Relaxed structures: amorphous Ba43Nb42La8Si7 oxide

A learned potential made each cell by melting and quenching, and DFT then relaxed it at 0 K.

A cell of the glass, with its volume free (Ba16La3Nb15O64Si3), relaxed in r2SCAN+rVV10:
101
Lattice="11.9636 0 0 0 11.9636 0 0 0 11.9636" pbc="T T T"
Ba 9.277 3.297 0.482
O 8.508 5.669 0.747
O 3.909 0.217 1.033
O 4.706 9.344 1.101
O 1.839 10.273 1.241
O 0.277 4.977 1.522
Ba 11.817 0.102 1.742
Ba 10.293 7.143 1.92
La 5.978 1.205 2.117
O 8.091 1.538 2.056
Ba 2.655 6.418 2.074
O 9.881 10.017 2.097
Nb 3.473 10.344 2.052
O 1.41 2.396 2.269
O 10.653 2.594 2.554
O 5.17 3.281 2.847
Nb 0.186 3.7 2.815
Ba 6.244 8.443 3.141
O 0.568 7.38 3.288
O 5.172 11.205 3.27
O 3.469 9.016 3.423
O 6.575 5.951 3.681
O 2.384 11.331 3.846
Nb 9.553 10.083 3.917
O 10.428 11.936 3.862
O 9.076 8.241 3.976
O 10.601 4.882 4.121
O 7.671 10.65 4.07
La 9.056 1.821 4.171
Nb 5.516 4.527 4.178
O 3.908 5.399 4.25
Ba 2.97 2.102 4.509
O 1.118 4.098 4.472
O 6.518 1.22 4.683
O 11.329 9.554 4.878
O 7.395 3.711 5.039
Nb 0.457 8.025 4.971
Nb 6.096 11.417 5.055
Nb 3.161 10.233 5.159
O 5.225 9.465 5.372
O 2.212 8.352 5.511
O 10.922 2.563 5.681
Nb 11.422 4.34 5.729
Ba 8.367 6.211 5.682
O 4.302 11.826 5.727
O 4.952 3.47 5.902
O 9.406 11.044 6.044
Ba 11.916 0.078 6.076
O 11.891 6.647 6.094
O 2.054 10.672 6.53
Nb 6.661 2.867 6.613
Ba 2.966 6.088 6.716
O 5.497 6.932 6.748
O 8.172 1.565 6.841
O 1.804 1.875 6.797
O 7.861 8.477 6.772
O 6.803 11.114 6.884
O 10.126 4.86 7.016
Nb 5.758 8.679 7.13
O 0.887 4.383 7.245
Nb 8.634 11.629 7.545
O 7.162 4.162 7.736
Si 1.419 2.968 7.955
O 4.289 9.246 8.016
Ba 3.479 0.279 8.221
O 10.351 0.409 8.314
O 5.809 1.844 8.311
Si 8.278 8.596 8.344
O 9.007 10.026 8.649
Ba 9.463 3.038 8.671
O 0.13 2.431 8.835
La 11.269 6.163 8.755
O 2.718 3.25 8.874
O 9.093 7.339 8.911
O 6.768 8.787 8.961
O 3.556 6.385 9.251
O 1.018 7.494 9.304
O 7.931 0.391 9.486
Ba 5.054 4.427 9.715
O 1.344 0.251 9.824
Nb 11.529 0.647 9.901
Nb 6.451 1.354 10.034
O 0.66 5.071 10.333
O 9.569 5.083 10.257
Nb 2.14 6.243 10.493
O 6.61 6.361 10.645
Ba 4.861 8.375 10.587
Ba 1.344 9.688 10.629
O 3.838 10.829 10.594
O 4.453 1.459 10.664
O 7.182 2.835 10.738
O 11.073 11.063 10.877
Nb 8.415 6.413 11.005
O 11.127 1.788 11.319
Ba 1.764 2.919 11.369
Ba 8.671 10.487 11.447
Si 4.468 0.014 11.482
O 3.153 5.017 11.624
O 9.092 8.059 11.619
O 6.157 11.928 11.592
O 2.286 7.602 11.781

A cell of the glass, with its volume free (Ba15La3Nb15O61Si2), relaxed in r2SCAN+rVV10:
96
Lattice="11.9095 0 0 0 11.9095 0 0 0 11.9095" pbc="T T T"
O 9.767 7.911 0.202
O 6.666 4.218 0.321
La 4.777 3.371 0.557
O 2.415 4.21 0.686
O 2.893 8.903 0.904
Nb 5.877 11.861 1.04
Nb 8.624 9.015 1.084
O 0.555 9.898 1.076
O 9.81 10.663 1.098
O 10.343 2.144 1.195
Ba 11.238 5.943 1.202
Si 11.366 11.095 1.237
O 1.006 1.881 1.382
O 7.2 7.805 1.413
O 6.374 1.628 1.544
O 1.813 6.832 1.736
O 7.166 10.726 1.823
O 8.789 5.779 2.017
O 4.432 11.546 2.147
Ba 8.145 3.327 2.333
Nb 1.374 8.603 2.319
Ba 5.044 8.811 2.328
O 11.541 11.825 2.663
Nb 11.527 2.18 2.893
O 11.544 4.018 2.9
O 11.7 8.059 2.977
O 9.003 8.717 3.006
O 4.644 3.438 3.14
Nb 8.181 6.88 3.376
Ba 2.147 4.626 3.497
O 2.376 9.288 3.734
Ba 8.939 11.419 3.755
Ba 2.642 0.101 3.964
O 1.052 2.005 4.145
O 4.034 6.616 4.064
O 10.198 1.813 4.203
O 7.017 5.328 4.174
O 6.559 7.812 4.238
O 7.06 2.269 4.654
O 9.39 6.561 4.689
Nb 5.421 3.033 4.776
Nb 5.54 6.401 5.054
O 1.172 6.466 5.229
Ba 10.907 8.489 5.361
O 4.357 1.712 5.539
La 2.784 8.152 5.885
O 8.461 9.869 5.917
O 5.224 4.55 5.997
La 11.71 1.813 6.171
O 1.251 3.818 6.233
O 11.678 11.308 6.187
O 3.019 10.536 6.423
O 4.969 7.39 6.537
Ba 8.752 5.066 6.674
Nb 0.852 5.548 6.845
O 0.947 8.94 6.973
Ba 5.37 11.583 6.96
O 11.095 6.266 7.237
O 1.66 0.897 7.283
Nb 1.254 10.886 7.296
O 7.801 7.292 7.46
O 10.366 3.193 7.57
Nb 8.263 9.065 7.566
O 2.259 6.433 7.698
Ba 3.186 2.788 7.857
O 9.862 9.259 8.442
O 7.13 10.287 8.519
O 5.419 1.62 8.803
O 0.631 4.434 8.923
Ba 4.531 6.354 8.887
O 0.921 10.645 9.098
Nb 10.771 3.734 9.331
Ba 0.186 7.99 9.264
O 4.789 11.111 9.486
O 9.443 4.941 9.588
O 6.021 8.055 9.922
O 3.462 4.229 10.038
Si 5.398 0.656 10.076
O 10.53 1.969 10.101
Ba 9.471 11.463 10.141
O 2.84 8.223 10.197
Nb 6.21 9.795 10.334
O 1.485 2.286 10.646
O 6.787 0.136 10.818
Nb 1.793 4.24 10.871
O 1.321 6.185 11.048
Ba 7.639 6.213 11.249
O 7.896 9.619 11.194
Ba 2.542 10.97 11.166
O 4.526 1.07 11.405
O 11.605 3.963 11.364
O 11.645 0.011 11.738
Nb 11.786 2.008 11.784
O 4.427 6.437 11.848
Nb 2.83 7.27 11.779
O 5.202 10.1 11.884

A cell of the glass, with its volume free (Ba15La3Nb15O63Si3), relaxed in r2SCAN+rVV10:
99
Lattice="11.7194 0 0 0 11.7194 0 0 0 11.7194" pbc="T T T"
O 7.927 9.846 0.188
Ba 7.986 1.982 0.425
Ba 8.19 7.03 0.664
La 0.71 2.634 1.022
O 2.451 10.238 0.952
O 0.983 5.051 1.086
Ba 4.078 1.028 1.391
O 5.993 5.772 1.395
O 11.416 10.585 1.436
O 5.898 2.901 1.851
Ba 3.341 6.137 1.913
O 8.401 4.464 2.126
O 5.28 10.509 2.169
Nb 1.335 10.585 2.32
O 10.733 3.152 2.415
O 1.526 0.727 2.481
Nb 6.489 4.436 2.607
Ba 9.176 10.749 2.604
O 2.576 3.481 2.69
O 8.468 1.552 2.921
Ba 11.031 6.166 2.941
O 8.783 7.793 3.193
O 0.664 8.81 3.29
Nb 9.259 3.218 3.574
O 4.808 4.824 3.735
O 6.129 8.207 3.7
Nb 4.731 9.64 3.669
O 3.604 7.872 3.796
O 2.803 10.243 3.844
O 4.136 1.576 4.017
Nb 3.623 3.317 4.187
O 7.37 3.878 4.306
Si 7.663 8.175 4.324
O 10.767 0.001 4.716
O 10.186 4.505 4.693
O 1.245 6.566 4.741
Nb 1.915 8.278 4.656
O 8.008 9.74 4.772
Ba 6.581 1.38 4.901
O 5.314 10.56 5.113
O 9.158 2.152 5.369
Ba 1.802 0.518 5.594
O 2.49 3.314 5.698
O 7.61 7.236 5.652
Si 10.145 0.947 5.88
Ba 10.292 9.368 5.939
O 1.05 9.557 5.891
O 5.087 3.338 5.969
Ba 4.966 6.545 5.957
O 2.96 8.122 6.484
Ba 8.386 4.809 6.566
O 11.363 1.652 6.751
Ba 0.416 4.635 6.804
O 10.416 6.919 6.928
La 6.973 10.339 6.931
O 9.275 0.033 6.959
O 5.877 0.613 7.425
Nb 3.944 3.273 7.435
O 5.871 8.476 7.725
Nb 1.905 9.174 7.692
O 3.546 4.963 7.791
O 2.3 10.891 7.864
O 2.477 2.121 8.062
O 6.395 5.777 8.134
O 8.589 8.845 8.272
O 0.048 8.959 8.305
O 9.97 3.849 8.496
Nb 7.128 7.413 8.606
Nb 10.461 7.414 8.693
La 10.394 1.532 8.933
O 5.031 2.734 8.962
O 0.078 6.23 9.142
O 8.897 6.311 9.122
Nb 6.309 1.142 9.214
O 7.934 1.914 9.253
O 7.068 10.866 9.343
O 2.656 8.484 9.414
Nb 2.444 1.482 9.912
Nb 8.629 9.962 10.215
O 3.395 0.007 10.273
O 0.699 0.999 10.345
O 0.702 3.836 10.34
Nb 9.511 4.457 10.255
O 2.622 5.835 10.337
O 6.699 7.717 10.345
O 9.774 11.372 10.314
Ba 5.194 5.027 10.424
O 9.956 8.551 10.4
Si 2.693 7.452 10.683
O 7.786 4.435 10.848
Ba 0.512 10.078 10.778
O 5.894 0.92 11.027
O 10.081 2.845 11.036
Nb 0.738 5.512 10.999
Ba 5.113 9.859 11.148
O 2.874 2.548 11.367
O 10.444 5.705 11.406
O 1.268 7.561 11.484
O 4.016 7.605 11.566

A cell of the glass, with its volume free (Ba16La3Nb15O62Si2), relaxed in r2SCAN+rVV10:
98
Lattice="11.9451 0 0 0 11.9451 0 0 0 11.9451" pbc="T T T"
O 9.568 5.723 0.133
O 6.873 8.099 0.216
O 1.129 1.075 0.279
O 5.765 10.957 0.606
Ba 8.006 0.371 0.799
O 11.652 3.953 0.924
O 4.623 4.364 0.865
O 6.896 2.722 0.975
Nb 11.821 11.804 0.999
Ba 7.179 5.461 1.255
O 10.061 10.447 1.373
Nb 10.665 5.355 1.609
O 4.209 8.866 1.597
O 11.212 7.351 1.702
O 1.052 10.715 1.942
Ba 3.554 11.916 1.978
O 1.825 7.37 2.054
O 10.95 0.848 2.24
O 2.992 2.679 2.39
Nb 4.194 4.067 2.701
O 9.316 4.767 2.7
O 5.423 6.68 2.801
Nb 3.683 7.372 2.783
Si 0.43 7.115 2.87
O 0.13 5.543 3.179
Nb 9.683 10.44 3.219
Ba 0.432 2.845 3.276
O 3.117 5.481 3.343
O 8.881 8.815 3.526
O 8.357 11.723 3.457
O 5.67 3.686 3.649
O 0.38 7.953 4.235
Ba 6.309 8.85 4.201
O 3.341 8.182 4.333
O 3.587 10.875 4.305
O 11.055 10.672 4.414
O 5.939 11.576 4.432
La 1.424 10.135 4.69
O 1.227 0.738 4.801
Ba 8.025 3.994 4.835
Nb 7.493 0.034 5.445
O 2.206 3.415 5.371
O 11.117 3.16 5.515
O 8.309 1.667 5.704
Ba 10.027 7.92 5.739
Ba 2.234 5.947 5.866
Nb 4.455 11.276 5.938
Nb 2.222 1.721 6.036
O 8.617 10.619 6.046
O 7.461 7.499 6.108
O 4.089 1.335 6.201
O 4.602 6.75 6.31
Ba 10.767 0.696 6.366
O 9.639 5.424 6.413
O 5.272 9.696 6.52
O 0.013 9.563 6.719
O 2.767 10.916 6.76
O 6.337 0.061 6.966
Nb 10.87 4.218 7.008
O 6.548 4.623 6.989
Nb 6.229 6.448 7.037
O 1.156 1.672 7.523
O 0.367 5.267 7.712
Ba 5.756 2.356 7.98
O 10.089 3.061 8.188
Ba 7.491 9.719 8.309
Ba 3.717 8.808 8.35
Nb 11.608 9.587 8.489
O 2.768 6.232 8.659
O 10.154 8.503 8.706
O 6.037 7.163 8.759
O 10.892 11.422 8.844
O 4.136 0.456 9.107
O 1.324 9.421 9.257
Ba 1.608 0.32 9.626
Nb 1.223 5.599 9.633
O 0.778 3.78 10.086
O 5.659 10.132 10.136
O 4.166 3.468 10.232
La 4.594 5.782 10.273
O 0.1 6.873 10.282
Si 10.282 11.397 10.428
O 6.455 1.326 10.482
O 8.869 10.66 10.469
Ba 10.155 3.411 10.691
O 6.592 4.401 10.749
Nb 4.818 11.852 10.695
O 4.162 8.046 10.971
O 11.536 10.554 11.147
O 10.313 0.848 11.235
O 2.391 5.565 11.209
O 3.303 10.925 11.303
Nb 5.775 2.844 11.454
Ba 9.681 8.296 11.57
La 2.334 3.272 11.816
Ba 1.682 8.671 11.784
O 4.29 1.478 11.91
Nb 5.396 9.136 11.93

A cell of the glass, with its volume free (Ba16La2Nb16O65Si3), relaxed in r2SCAN+rVV10:
102
Lattice="12.0977 0 0 0 12.0977 0 0 0 12.0977" pbc="T T T"
O 6.379 0.701 0.137
O 7.711 10.499 0.332
Ba 8.021 7.922 0.486
O 0.829 6.019 0.631
Ba 10.332 2.104 0.671
Nb 11.067 5.959 0.68
O 8.732 5.445 0.907
O 3.339 8.063 0.892
Nb 1.526 0.6 1.02
O 3.223 1.083 1.508
La 0.981 8.645 1.544
Ba 5.751 2.597 1.687
Ba 3.173 5.408 1.733
O 10.962 7.551 1.777
O 1.056 10.985 1.776
Nb 7.923 11.08 2.14
O 9.062 0.417 2.314
O 0.331 1.476 2.259
O 8.369 3.208 2.399
Si 8.917 4.71 2.362
O 5.806 5.062 2.363
O 10.595 4.765 2.46
O 6.585 8.02 2.652
O 8.888 9.771 2.942
O 6.5 11.393 3.271
Nb 6.171 6.468 3.46
O 8.285 5.686 3.56
Ba 11.204 11.451 3.57
Ba 3.754 11.484 3.746
O 3.07 3.852 3.809
O 4.264 6.758 3.825
O 0.056 9.083 3.868
O 2.633 8.865 4.004
O 5.107 1.782 4.13
O 1.479 6.049 4.138
Ba 0.39 3.183 4.283
Ba 10.955 6.856 4.258
Ba 7.683 1.577 4.503
Nb 2.756 7.055 4.945
Si 1.293 9.382 4.871
Nb 3.855 2.781 5.037
Ba 7.327 9.472 5.212
O 2.476 1.635 5.31
O 6.662 6.673 5.325
O 1.397 10.907 5.281
O 11.473 1.1 5.493
O 6.998 3.866 5.512
O 9.175 11.549 5.613
O 9.923 4.583 5.694
Nb 8.032 5.328 5.753
O 1.363 8.207 6.032
O 4.834 10.795 5.961
O 9.247 7.195 6.069
O 3.463 6.415 6.538
Nb 10.103 0.665 6.645
O 4.284 3.712 6.683
O 6.628 0.649 6.784
O 9.145 2.289 6.809
Ba 1.4 0.314 7.374
O 11.905 3.193 7.533
Nb 5.323 11.664 7.501
Nb 10.285 3.948 7.577
O 8.078 5.312 7.625
O 7.662 8.519 7.572
Nb 9.262 7.348 7.946
Nb 3.667 5.014 7.991
O 3.905 0.579 8.105
Ba 6.802 2.828 8.131
O 10.908 12.078 8.126
O 10.546 8.568 8.324
O 1.909 5.266 8.388
O 10.52 5.779 8.364
O 5.601 9.978 8.465
Ba 0.963 7.736 8.625
O 4.98 5.928 8.996
O 9.436 3.352 9.142
O 1.178 10.506 9.19
Nb 6.887 8.9 9.295
O 3.9 3.639 9.397
O 6.362 0.341 9.509
O 8.138 7.291 9.678
O 8.015 10.208 9.924
Ba 10.721 10.549 10.088
O 3.002 8.991 10.288
La 8.908 5.092 10.502
Ba 1.196 4.041 10.589
O 6.638 3.982 10.616
Si 1.843 10.154 10.623
Ba 4.08 1.144 10.722
Nb 4.985 4.794 10.775
O 5.76 8.53 10.803
O 3.085 6.156 10.875
O 9.08 0.607 10.962
Nb 7.438 11.945 10.979
O 10.337 6.896 11.345
Nb 4.012 7.705 11.341
O 0.664 9.342 11.446
O 2.428 11.39 11.485
O 0.901 1.586 11.636
O 10.915 4.313 11.648
O 5.414 6.273 11.89
O 4.097 3.7 12.029

A cell of the glass, with its volume free (Ba15La3Nb15O61Si2), relaxed in r2SCAN+rVV10:
96
Lattice="11.751 0 0 0 11.751 0 0 0 11.751" pbc="T T T"
O 6.395 11.303 0.173
Nb 2.436 9.215 0.38
O 10.386 1.219 0.464
O 1.561 10.835 0.495
Nb 7.083 4.787 0.575
La 1.576 5.779 0.642
O 8.628 3.393 0.667
O 5.387 5.697 0.743
O 11.298 4.261 0.797
O 9.109 8.208 1.413
Ba 5.843 8.659 1.454
O 2.397 7.835 1.662
Ba 8.044 0.959 1.884
La 9.823 5.879 1.886
Ba 0.502 0.653 2.26
O 3.334 1.26 2.331
O 3.735 10.229 2.321
O 7.439 5.02 2.373
O 2.23 4.505 2.75
O 0.259 6.233 2.678
Ba 4.581 3.655 2.801
O 7.693 10.133 2.87
Nb 9.42 9.023 3.087
O 10.909 10.087 3.083
O 10.065 1.525 3.497
Nb 3.654 11.638 3.538
O 6.682 2.15 3.833
O 10.366 4.295 3.765
Nb 0.727 4.771 3.791
O 9.766 7.375 3.878
Ba 1.57 8.414 4.154
O 6.063 8.362 4.158
O 5.494 11.215 4.191
O 0.505 2.795 4.302
Si 10.599 2.76 4.383
O 2.092 11.258 4.419
O 5.142 5.503 4.687
Nb 6.926 10.019 4.721
O 4.161 1.47 5.002
Ba 7.82 4.43 4.989
O 8.763 9.523 5.003
O 1.081 5.662 5.322
Nb 6.015 1.422 5.432
Nb 5.371 7.093 5.523
O 3.657 7.736 5.678
Ba 10.274 11.578 5.675
O 7.481 11.75 5.665
O 10.001 2.686 5.875
O 7.268 6.708 6.198
O 0.044 9.263 6.151
O 6.291 2.933 6.405
Ba 9.667 7.771 6.639
O 6.337 9.492 6.604
Ba 2.605 0.864 7.073
Ba 2.803 5.464 7.23
O 5.731 0.525 7.422
O 5.175 6.552 7.517
O 8.821 10.687 7.707
O 8.174 4.755 7.756
Nb 0.746 9.695 7.815
Nb 6.997 10.888 7.78
O 0.162 11.504 7.752
O 1.594 3.183 7.942
O 2.531 10.198 7.894
Ba 10.786 3.951 8.031
O 1.483 7.658 8.071
Nb 7.01 6.134 8.157
O 10.619 6.502 8.763
O 7.916 7.572 8.811
Ba 6.841 2.719 8.989
Ba 4.081 8.546 8.976
O 3.953 3.91 9.148
O 11.271 9.111 9.225
O 6.329 9.997 9.456
O 7.564 0.358 9.576
Nb 0.464 7.01 9.574
O 2.761 1.394 9.706
O 1.272 5.326 9.718
Nb 2.061 3.07 9.755
O 6.24 5.283 9.757
Ba 10.341 11.715 9.796
O 9.507 2.765 9.865
O 0.342 2.733 10.467
O 3.684 6.413 10.617
Si 7.188 10.884 10.597
Nb 4.503 4.822 10.746
La 9.348 7.972 10.672
O 1.727 8.27 10.695
O 8.562 10.13 10.998
O 11.353 6.943 11.401
O 4.11 9.548 11.421
O 2.966 3.844 11.547
Nb 10.304 2.94 11.561
O 5.895 3.336 11.64
O 8.29 6.024 11.623
Ba 4.023 0.501 11.704
